Relaxed point defects in CuPt2Se6 (P-31m)

Each is one defect in a periodic cell, named by the atoms that it adds and removes. Nearby atoms may have rearranged, and its site needn't be the most stable one. Unless it was free, the lattice is the bulk crystal's, which may come from another functional.

One Se vacancy (Cu6Pt12Se35), relaxed in r2SCAN+D4:
53
Lattice="9.6885 5.5937 0 -9.6885 5.5937 0 12.918 22.3747 9.8922" pbc="T T T"
Cu 3.26 5.594 0
Pt 0.013 3.711 0.13
Pt 0.013 7.476 0.13
Se 5.335 5.594 1.235
Se -4.351 7.384 1.177
Se 5.337 9.397 1.177
Se 8.547 7.41 1.298
Se -1.142 9.371 1.298
Se 2.164 3.508 1.374
Se 2.164 7.679 1.374
Se -0.855 5.594 1.522
Se 0.867 16.781 3.456
Se 4.282 11.187 3.629
Se 1.145 13.099 3.557
Se 10.833 14.87 3.557
Se 7.474 13.093 3.671
Se -2.215 14.876 3.671
Se 4.347 14.984 3.745
Se 7.588 16.781 3.735
Se 4.347 18.578 3.745
Cu 6.394 11.187 4.934
Pt 9.673 13.042 4.859
Pt 3.246 13.075 4.923
Pt -0.016 14.927 4.859
Pt 12.935 14.894 4.923
Cu 3.243 16.781 4.944
Cu 9.715 16.781 4.943
Pt 6.506 14.925 5.032
Pt 6.506 18.637 5.032
Se 11.821 16.781 6.14
Se 2.149 18.588 6.142
Se 11.837 20.568 6.142
Se 8.696 14.856 6.222
Se 8.696 18.706 6.222
Se 8.575 22.375 6.196
Se 15.04 18.65 6.263
Se 5.351 20.505 6.263
Se 5.6 16.781 6.44
Se 7.262 27.968 8.421
Se 10.616 22.375 8.486
Se 7.535 24.245 8.56
Se 17.223 26.098 8.56
Se 13.893 24.189 8.724
Se 4.205 26.154 8.724
Se 10.789 26.168 8.691
Se 10.789 29.769 8.691
Se 14.054 27.968 8.773
Pt 9.648 24.246 9.849
Pt 16.089 24.172 9.811
Pt 19.337 26.097 9.849
Pt 6.401 26.171 9.811
Cu 9.69 27.968 9.886
Cu 22.468 27.968 9.877
